Relaxed structures from a DFT study of CH3O adsorbed on Mo(110) precovered with 2.3 (Cp) per nm²

They can include metastable forms and reference structures, such as a clean host or a free molecule. Learned potentials proposed many of the starting structures, and made any amorphous part.

A slab (C21H23Mo100O), relaxed in rev-vdW-DF2 with the first 50 atoms held:
145
Lattice="13.6343 0 0 -4.5448 12.8545 0 0 0 22.5" pbc="T T F"
Mo 0 0 6
Mo 2.727 0 6
Mo 5.454 0 6
Mo 8.181 0 6
Mo 10.907 0 6
Mo -0.909 2.571 6
Mo 1.818 2.571 6
Mo 4.545 2.571 6
Mo 7.272 2.571 6
Mo 9.998 2.571 6
Mo -1.818 5.142 6
Mo 0.909 5.142 6
Mo 3.636 5.142 6
Mo 6.363 5.142 6
Mo 9.089 5.142 6
Mo -2.727 7.713 6
Mo 0 7.713 6
Mo 2.727 7.713 6
Mo 5.454 7.713 6
Mo 8.181 7.713 6
Mo -3.636 10.284 6
Mo -0.909 10.284 6
Mo 1.818 10.284 6
Mo 4.545 10.284 6
Mo 7.272 10.284 6
Mo 0.909 1.286 8.226
Mo 3.636 1.286 8.226
Mo 6.363 1.286 8.226
Mo 9.089 1.286 8.226
Mo 11.816 1.286 8.226
Mo 0 3.856 8.226
Mo 2.727 3.856 8.226
Mo 5.454 3.856 8.226
Mo 8.181 3.856 8.226
Mo 10.907 3.856 8.226
Mo -0.909 6.427 8.226
Mo 1.818 6.427 8.226
Mo 4.545 6.427 8.226
Mo 7.272 6.427 8.226
Mo 9.999 6.427 8.226
Mo -1.818 8.998 8.226
Mo 0.909 8.998 8.226
Mo 3.636 8.998 8.226
Mo 6.363 8.998 8.226
Mo 9.089 8.998 8.226
Mo -2.727 11.569 8.226
Mo 0 11.569 8.226
Mo 2.727 11.569 8.226
Mo 5.454 11.569 8.226
Mo 8.181 11.569 8.226
Mo 7.248 2.569 10.414
Mo 12.716 2.56 10.441
Mo 0.919 5.147 10.428
Mo 2.704 7.704 10.438
Mo 8.182 7.734 10.443
Mo 10.91 7.7 10.441
Mo -0.905 10.301 10.448
Mo 4.535 10.259 10.435
Mo 6.362 12.842 10.402
Mo 0.925 12.853 10.433
Mo 2.728 0.011 10.465
Mo 1.809 2.58 10.491
Mo 4.53 2.563 10.464
Mo 9.982 2.585 10.457
Mo -1.801 5.14 10.478
Mo 3.653 5.132 10.48
Mo 6.388 5.12 10.453
Mo 9.096 5.149 10.496
Mo -0.017 7.723 10.477
Mo 5.45 7.69 10.462
Mo -3.609 10.27 10.457
Mo 1.815 10.283 10.459
Mo 7.26 10.294 10.454
Mo -4.528 12.834 10.456
Mo 3.659 12.847 10.455
Mo 6.444 1.23 12.535
Mo 9.082 1.32 12.539
Mo -0.904 6.418 12.548
Mo 9.077 9.036 12.528
Mo 8.237 11.547 12.535
Mo 11.826 1.303 12.569
Mo 3.727 1.355 12.607
Mo 2.699 3.933 12.601
Mo 1.836 6.427 12.566
Mo 4.552 6.418 12.591
Mo 9.979 6.395 12.605
Mo 3.643 9.019 12.62
Mo -0.009 11.574 12.624
Mo 0.861 1.239 12.685
Mo 8.169 3.767 12.734
Mo 10.964 3.791 12.715
Mo 0.038 3.876 12.726
Mo 5.533 3.863 12.704
Mo 7.289 6.535 12.67
Mo -1.844 8.961 12.694
Mo 0.876 9.027 12.671
Mo 6.327 9.029 12.688
Mo 2.783 11.548 12.668
Mo -2.672 11.598 12.711
Mo 5.496 11.601 12.673
O 3.909 3.011 14.1
C 12.822 1.466 14.628
C 11.631 2.386 14.644
C 6.803 4.178 14.648
C 6.125 5.538 14.601
C 4.824 9.279 14.645
C -1.157 11.301 14.649
C 0.383 2.336 14.737
C 8.445 5.909 14.663
C 3.579 10.127 14.652
C 5.969 10.22 14.737
C 0.089 10.451 14.651
C 4.042 11.537 14.727
C 12.167 3.763 14.779
C 8.271 4.434 14.789
C 7.153 6.561 14.838
C -0.37 9.045 14.751
C -2.299 10.361 14.762
C -1.8 9.02 14.943
C 5.475 11.57 14.911
C -0.03 3.706 14.956
H 9.363 6.392 15.043
H 5.138 5.684 15.068
H 3.416 12.345 15.122
H 12.782 0.544 15.218
H 1.32 1.953 15.153
H 10.752 2.092 15.228
H 11.588 4.578 15.225
H 0.257 8.241 15.15
H 6.94 9.934 15.152
H -3.27 10.657 15.169
H 6.401 3.384 15.285
H 4.824 8.372 15.258
H 2.755 9.804 15.295
H 0.922 10.782 15.279
H -1.157 12.213 15.254
H 6.984 7.468 15.419
H -2.35 8.211 15.419
H 6.019 12.371 15.408
C 3.848 3.021 15.528
H 8.844 3.876 15.539
H 0.559 4.46 15.475
H 4.588 2.309 15.929
H 2.848 2.724 15.873
H 4.062 4.032 15.91

A slab (C21H23Mo100O), relaxed in rev-vdW-DF2 with the first 50 atoms held:
145
Lattice="13.6343 0 0 -4.5448 12.8545 0 0 0 22.5" pbc="T T F"
Mo 0 0 6
Mo 2.727 0 6
Mo 5.454 0 6
Mo 8.181 0 6
Mo 10.907 0 6
Mo -0.909 2.571 6
Mo 1.818 2.571 6
Mo 4.545 2.571 6
Mo 7.272 2.571 6
Mo 9.998 2.571 6
Mo -1.818 5.142 6
Mo 0.909 5.142 6
Mo 3.636 5.142 6
Mo 6.363 5.142 6
Mo 9.089 5.142 6
Mo -2.727 7.713 6
Mo 0 7.713 6
Mo 2.727 7.713 6
Mo 5.454 7.713 6
Mo 8.181 7.713 6
Mo -3.636 10.284 6
Mo -0.909 10.284 6
Mo 1.818 10.284 6
Mo 4.545 10.284 6
Mo 7.272 10.284 6
Mo 0.909 1.286 8.226
Mo 3.636 1.286 8.226
Mo 6.363 1.286 8.226
Mo 9.089 1.286 8.226
Mo 11.816 1.286 8.226
Mo 0 3.856 8.226
Mo 2.727 3.856 8.226
Mo 5.454 3.856 8.226
Mo 8.181 3.856 8.226
Mo 10.907 3.856 8.226
Mo -0.909 6.427 8.226
Mo 1.818 6.427 8.226
Mo 4.545 6.427 8.226
Mo 7.272 6.427 8.226
Mo 9.999 6.427 8.226
Mo -1.818 8.998 8.226
Mo 0.909 8.998 8.226
Mo 3.636 8.998 8.226
Mo 6.363 8.998 8.226
Mo 9.089 8.998 8.226
Mo -2.727 11.569 8.226
Mo 0 11.569 8.226
Mo 2.727 11.569 8.226
Mo 5.454 11.569 8.226
Mo 8.181 11.569 8.226
Mo 10.908 0.027 10.445
Mo -0.881 2.573 10.428
Mo 4.537 2.562 10.402
Mo 6.357 5.122 10.438
Mo 0.9 5.163 10.421
Mo 0.016 7.719 10.441
Mo -0.906 10.285 10.431
Mo 4.53 10.28 10.439
Mo 9.975 10.269 10.448
Mo -1.827 12.832 10.435
Mo 5.446 0.015 10.468
Mo 1.815 2.571 10.479
Mo 7.282 2.551 10.467
Mo 9.997 2.591 10.47
Mo 9.067 5.142 10.452
Mo 11.816 5.118 10.462
Mo 3.624 5.156 10.454
Mo -2.71 7.702 10.473
Mo 2.743 7.722 10.453
Mo 5.471 7.704 10.472
Mo 8.2 7.715 10.454
Mo 1.798 10.297 10.469
Mo 7.243 10.291 10.471
Mo 3.657 12.844 10.46
Mo 9.084 12.847 10.452
Mo 6.408 1.26 12.545
Mo 2.735 3.844 12.527
Mo 10.868 3.915 12.547
Mo 6.36 8.995 12.549
Mo 11.819 1.271 12.592
Mo 5.474 3.885 12.579
Mo 10.066 6.45 12.602
Mo -1.786 8.944 12.597
Mo 0.846 9.026 12.576
Mo 3.634 9.001 12.56
Mo 9.031 9.056 12.601
Mo -2.708 11.591 12.59
Mo 2.692 11.562 12.556
Mo 0.941 1.249 12.655
Mo 3.658 1.309 12.681
Mo 9.135 1.306 12.712
Mo 0.023 3.859 12.722
Mo 8.149 3.864 12.71
Mo -0.825 6.394 12.669
Mo 4.56 6.397 12.681
Mo 7.288 6.444 12.685
Mo 1.841 6.451 12.692
Mo -0.052 11.546 12.716
Mo 5.424 11.554 12.718
Mo 8.137 11.57 12.668
O 10.337 8.169 14.059
C 10.697 1.075 14.644
C 6.519 4.122 14.643
C 1.631 4.448 14.646
C 5.287 4.986 14.639
C -1.541 11.789 14.64
C -2.805 12.603 14.648
C 11.932 0.219 14.654
C 2.159 1.165 14.738
C 7.676 5.048 14.748
C 5.758 6.386 14.738
C 9.546 0.143 14.757
C -0.523 5.301 14.778
C 1.784 5.909 14.815
C 0.416 6.443 14.757
C 6.919 11.67 14.761
C -0.422 12.755 14.752
C 3.594 1.235 14.921
H 2.453 3.78 14.946
C 0.236 4.058 14.885
C 7.194 6.402 14.917
C 5.489 11.651 14.956
H 8.578 0.448 15.168
H 1.509 1.925 15.175
H 10.702 1.997 15.233
H 6.509 3.208 15.247
H 4.433 4.669 15.244
H 8.638 4.741 15.171
H -1.527 5.382 15.202
H 5.142 7.19 15.152
H 0.166 7.399 15.218
H -1.508 10.868 15.228
H 7.543 10.865 15.163
H 0.552 12.481 15.168
H 12.775 0.546 15.269
H -3.633 12.253 15.273
H 4.121 2.043 15.427
H 7.731 7.2 15.424
H 4.934 10.855 15.448
H -0.086 3.222 15.509
H 2.534 6.34 15.482
C 10.415 8.293 15.483
H -2.254 7.894 15.833
H -3.3 9.356 15.766
H 9.599 7.727 15.959

A slab (C21H23Mo100O), relaxed in rev-vdW-DF2 with the first 50 atoms held:
145
Lattice="13.6343 0 0 -4.5448 12.8545 0 0 0 22.5" pbc="T T F"
Mo 0 0 6
Mo 2.727 0 6
Mo 5.454 0 6
Mo 8.181 0 6
Mo 10.907 0 6
Mo -0.909 2.571 6
Mo 1.818 2.571 6
Mo 4.545 2.571 6
Mo 7.272 2.571 6
Mo 9.998 2.571 6
Mo -1.818 5.142 6
Mo 0.909 5.142 6
Mo 3.636 5.142 6
Mo 6.363 5.142 6
Mo 9.089 5.142 6
Mo -2.727 7.713 6
Mo 0 7.713 6
Mo 2.727 7.713 6
Mo 5.454 7.713 6
Mo 8.181 7.713 6
Mo -3.636 10.284 6
Mo -0.909 10.284 6
Mo 1.818 10.284 6
Mo 4.545 10.284 6
Mo 7.272 10.284 6
Mo 0.909 1.286 8.226
Mo 3.636 1.286 8.226
Mo 6.363 1.286 8.226
Mo 9.089 1.286 8.226
Mo 11.816 1.286 8.226
Mo 0 3.856 8.226
Mo 2.727 3.856 8.226
Mo 5.454 3.856 8.226
Mo 8.181 3.856 8.226
Mo 10.907 3.856 8.226
Mo -0.909 6.427 8.226
Mo 1.818 6.427 8.226
Mo 4.545 6.427 8.226
Mo 7.272 6.427 8.226
Mo 9.999 6.427 8.226
Mo -1.818 8.998 8.226
Mo 0.909 8.998 8.226
Mo 3.636 8.998 8.226
Mo 6.363 8.998 8.226
Mo 9.089 8.998 8.226
Mo -2.727 11.569 8.226
Mo 0 11.569 8.226
Mo 2.727 11.569 8.226
Mo 5.454 11.569 8.226
Mo 8.181 11.569 8.226
Mo 2.745 0 10.429
Mo 10.918 0.002 10.428
Mo 7.259 2.558 10.444
Mo 12.694 2.573 10.428
Mo 0.895 5.123 10.439
Mo 9.093 5.152 10.447
Mo 2.724 7.702 10.408
Mo -0.912 10.303 10.434
Mo 4.536 10.264 10.446
Mo 5.466 0.01 10.472
Mo 1.82 2.562 10.465
Mo 4.531 2.588 10.453
Mo 9.978 2.576 10.463
Mo 6.384 5.128 10.45
Mo 11.803 5.145 10.464
Mo 3.628 5.157 10.458
Mo -2.697 7.714 10.46
Mo 0.023 7.718 10.457
Mo 5.474 7.694 10.463
Mo 8.196 7.719 10.493
Mo -3.628 10.27 10.458
Mo 1.804 10.289 10.459
Mo 7.258 10.29 10.47
Mo -4.528 12.84 10.465
Mo 3.661 12.836 10.473
Mo 6.376 1.269 12.54
Mo 9.097 1.265 12.54
Mo 11.825 1.28 12.543
Mo 5.426 3.861 12.549
Mo 4.602 6.415 12.543
Mo 0.86 9.041 12.54
Mo 0.844 1.285 12.563
Mo 0.018 3.866 12.631
Mo -1.793 8.926 12.574
Mo 3.674 9.016 12.579
Mo 9.065 9.079 12.608
Mo 8.208 11.556 12.561
Mo 3.636 1.301 12.691
Mo 8.146 3.792 12.66
Mo 2.695 3.864 12.682
Mo 10.87 3.895 12.666
Mo -0.807 6.35 12.668
Mo 7.294 6.42 12.702
Mo 9.996 6.399 12.727
Mo 1.876 6.472 12.666
Mo 6.353 8.976 12.716
Mo 2.748 11.501 12.71
Mo -2.683 11.614 12.691
Mo 0.01 11.567 12.69
Mo 5.488 11.592 12.714
O 10.409 8.28 14.082
C 1.868 0.471 14.614
C 1.194 4.165 14.641
C -0.042 5.037 14.647
C 8.7 5.956 14.643
C 4.72 9.232 14.635
C 3.489 10.105 14.637
C 9.574 3.734 14.725
C 7.593 4.973 14.732
C 2.351 5.095 14.724
C 9.991 5.159 14.672
C 0.443 6.438 14.729
C 3.2 1.08 14.818
C 5.879 10.15 14.761
C 3.973 11.502 14.763
C -1.188 11.557 14.796
C -0.408 12.807 14.783
H 0.944 1.019 14.887
C 8.145 3.655 14.907
C 1.877 6.448 14.907
C -2.61 11.883 14.862
C 5.407 11.503 14.953
H 10.224 2.939 15.105
H 3.32 4.791 15.132
H 6.608 5.232 15.128
H -0.168 7.253 15.131
H 5.124 0.015 15.243
H 4.704 8.315 15.235
H 2.627 9.785 15.233
H 6.839 9.834 15.182
H -0.781 10.636 15.217
H 3.359 12.303 15.188
H 7.613 2.807 15.334
H 1.188 3.279 15.284
H -0.87 4.726 15.293
H 8.638 6.844 15.275
H 10.777 5.485 15.364
H 2.437 7.243 15.397
H -3.345 11.334 15.45
H 3.36 1.943 15.467
C 10.489 8.473 15.499
H 5.968 12.29 15.453
H -2.432 9.277 15.726
H 9.502 8.751 15.903
H 10.831 7.544 15.983

A slab (C21H23Mo100O), relaxed in rev-vdW-DF2 with the first 50 atoms held:
145
Lattice="13.6343 0 0 -4.5448 12.8545 0 0 0 22.5" pbc="T T F"
Mo 0 0 6
Mo 2.727 0 6
Mo 5.454 0 6
Mo 8.181 0 6
Mo 10.907 0 6
Mo -0.909 2.571 6
Mo 1.818 2.571 6
Mo 4.545 2.571 6
Mo 7.272 2.571 6
Mo 9.998 2.571 6
Mo -1.818 5.142 6
Mo 0.909 5.142 6
Mo 3.636 5.142 6
Mo 6.363 5.142 6
Mo 9.089 5.142 6
Mo -2.727 7.713 6
Mo 0 7.713 6
Mo 2.727 7.713 6
Mo 5.454 7.713 6
Mo 8.181 7.713 6
Mo -3.636 10.284 6
Mo -0.909 10.284 6
Mo 1.818 10.284 6
Mo 4.545 10.284 6
Mo 7.272 10.284 6
Mo 0.909 1.286 8.226
Mo 3.636 1.286 8.226
Mo 6.363 1.286 8.226
Mo 9.089 1.286 8.226
Mo 11.816 1.286 8.226
Mo 0 3.856 8.226
Mo 2.727 3.856 8.226
Mo 5.454 3.856 8.226
Mo 8.181 3.856 8.226
Mo 10.907 3.856 8.226
Mo -0.909 6.427 8.226
Mo 1.818 6.427 8.226
Mo 4.545 6.427 8.226
Mo 7.272 6.427 8.226
Mo 9.999 6.427 8.226
Mo -1.818 8.998 8.226
Mo 0.909 8.998 8.226
Mo 3.636 8.998 8.226
Mo 6.363 8.998 8.226
Mo 9.089 8.998 8.226
Mo -2.727 11.569 8.226
Mo 0 11.569 8.226
Mo 2.727 11.569 8.226
Mo 5.454 11.569 8.226
Mo 8.181 11.569 8.226
Mo 4.549 2.593 10.44
Mo 7.283 2.579 10.445
Mo 10.007 2.562 10.431
Mo 12.715 2.576 10.429
Mo 6.37 5.155 10.408
Mo -2.724 7.715 10.449
Mo -0.008 7.69 10.449
Mo 8.194 7.727 10.433
Mo -3.607 10.287 10.434
Mo 1.813 10.286 10.422
Mo -1.824 12.851 10.421
Mo 5.435 0.005 10.476
Mo 8.16 0.007 10.48
Mo 13.612 0.004 10.467
Mo 1.813 2.573 10.486
Mo 0.908 5.133 10.465
Mo 9.086 5.14 10.473
Mo 11.805 5.136 10.45
Mo 3.616 5.166 10.46
Mo 2.707 7.733 10.451
Mo 5.466 7.705 10.463
Mo -0.888 10.276 10.468
Mo 4.555 10.28 10.476
Mo 7.289 10.288 10.452
Mo 6.338 12.851 10.459
Mo 8.197 3.773 12.541
Mo 4.489 6.463 12.54
Mo -2.74 11.556 12.545
Mo 0.027 11.594 12.544
Mo 0.922 1.212 12.567
Mo 9.003 1.279 12.622
Mo 5.416 3.855 12.57
Mo -0.895 6.479 12.604
Mo 3.664 8.99 12.551
Mo 9.082 8.968 12.62
Mo 5.525 11.518 12.622
Mo 2.727 11.619 12.601
Mo 8.148 11.56 12.574
Mo 3.582 1.266 12.726
Mo 11.807 1.298 12.673
Mo 6.277 1.388 12.714
Mo -0.043 3.815 12.68
Mo 10.881 3.834 12.656
Mo 2.746 3.893 12.695
Mo 1.773 6.439 12.707
Mo 7.228 6.388 12.672
Mo 9.946 6.444 12.653
Mo -1.779 8.985 12.663
Mo 6.403 8.999 12.707
Mo 0.95 9.053 12.68
O 4.222 12.422 14.056
C -0.22 1.923 14.6
C 5.603 2.785 14.64
C 4.38 3.667 14.625
C 0.261 6.757 14.642
C -0.991 7.597 14.64
C 9.158 7.831 14.636
C 7.916 8.688 14.641
C 3.212 2.757 14.745
C 8.689 6.423 14.716
C 6.768 7.753 14.735
C -0.537 9.008 14.73
C 5.111 1.392 14.77
C 12.057 1.417 14.842
C 11.199 2.591 14.797
C -0.188 3.385 14.813
C 12.039 3.796 14.777
C 1.397 7.7 14.75
H 0.643 1.287 14.882
C 7.254 6.4 14.902
C 0.894 9.041 14.926
C 3.674 1.401 14.954
H 9.306 5.617 15.128
H -1.168 9.812 15.124
H 5.715 0.59 15.207
H 10.186 2.592 15.201
H 2.269 3.087 15.186
H 6.468 3.105 15.23
H 4.398 4.585 15.221
H 11.711 4.734 15.232
H 2.371 7.41 15.155
H 5.803 8.051 15.156
H 0.266 5.858 15.263
H -1.814 7.268 15.283
H 9.985 8.15 15.277
H 7.921 9.592 15.257
H 11.835 0.509 15.403
H 6.706 5.603 15.402
H 1.442 9.858 15.39
H 3.116 0.629 15.481
H 0.52 3.863 15.497
C 4.248 12.35 15.485
H 4.151 11.297 15.796
H 7.957 0.086 15.895
H 5.199 12.758 15.861
